Relaxed point defects in Ga2BiP (I-42d)

Each is one defect in a periodic cell, named by the atoms that it adds and removes. Nearby atoms may have rearranged, and its site needn't be the most stable one. Unless it was free, the lattice is the bulk crystal's, which may come from another functional.

One interstitial Mg atom (Bi16Ga32MgP16), relaxed in r2SCAN with the lattice free:
65
Lattice="-11.8948 -0.0079 0.0275 -0.0079 -11.8374 0.0041 17.8035 -17.7483 11.6581" pbc="T T T"
Ga -7.638 -13.305 1.401
Ga -1.804 -13.286 1.41
Ga -4.157 -10.349 1.449
Ga 1.833 -10.301 1.394
Ga 1.832 -4.475 1.401
Ga -4.164 -4.422 1.445
Ga -7.693 -7.386 1.455
Ga -1.753 -7.422 1.465
P 3.149 -11.72 2.734
Bi -0.014 -14.818 2.769
Bi -5.945 -14.806 2.92
P -2.973 -11.831 2.918
Bi 0.022 -8.907 2.912
Bi -5.908 -8.848 2.904
P -3.002 -5.948 2.884
P 2.996 -5.927 2.906
Ga -1.525 -16.589 4.298
Mg 1.581 -12.786 4.266
Ga 4.513 -10.593 4.314
Ga 4.49 -16.585 4.367
Ga -4.48 -13.019 4.364
Ga -1.506 -10.635 4.402
Ga -4.45 -7.116 4.374
Ga 1.493 -7.126 4.363
Ga 0.052 -14.616 5.626
P -0.001 -17.756 5.819
P 5.953 -17.788 5.815
Bi 3.068 -14.796 5.8
Bi 8.842 -14.797 5.826
P 5.948 -11.811 5.806
Bi -2.977 -8.857 5.834
Bi 2.966 -8.903 5.815
P -0.107 -11.809 5.936
Ga 1.169 -22.188 7.315
Ga 7.126 -22.157 7.258
Ga 4.733 -19.254 7.267
Ga 10.681 -19.212 7.261
Ga 1.255 -16.282 7.328
Ga 7.111 -16.313 7.301
Ga 4.77 -13.304 7.286
Ga 10.552 -13.252 7.43
Bi 2.958 -23.684 8.747
P 5.93 -20.71 8.742
P 11.88 -20.684 8.729
Bi 8.921 -17.744 8.75
P 5.943 -14.796 8.747
Bi 8.803 -23.599 8.828
Bi 3.005 -17.783 8.761
P 11.885 -14.783 8.779
Ga 7.376 -25.431 10.224
Ga 13.366 -25.417 10.216
Ga 4.445 -21.917 10.199
Ga 10.404 -21.875 10.199
Ga 7.416 -19.508 10.195
Ga 13.39 -19.516 10.162
Ga 4.462 -15.992 10.213
Ga 10.411 -15.986 10.219
P 8.912 -26.584 11.63
P 14.858 -26.629 11.647
P 14.845 -20.712 11.626
Bi 11.936 -17.756 11.616
Bi 5.907 -23.682 11.686
Bi 11.874 -23.646 11.653
P 8.913 -20.697 11.654
Bi 5.951 -17.742 11.676
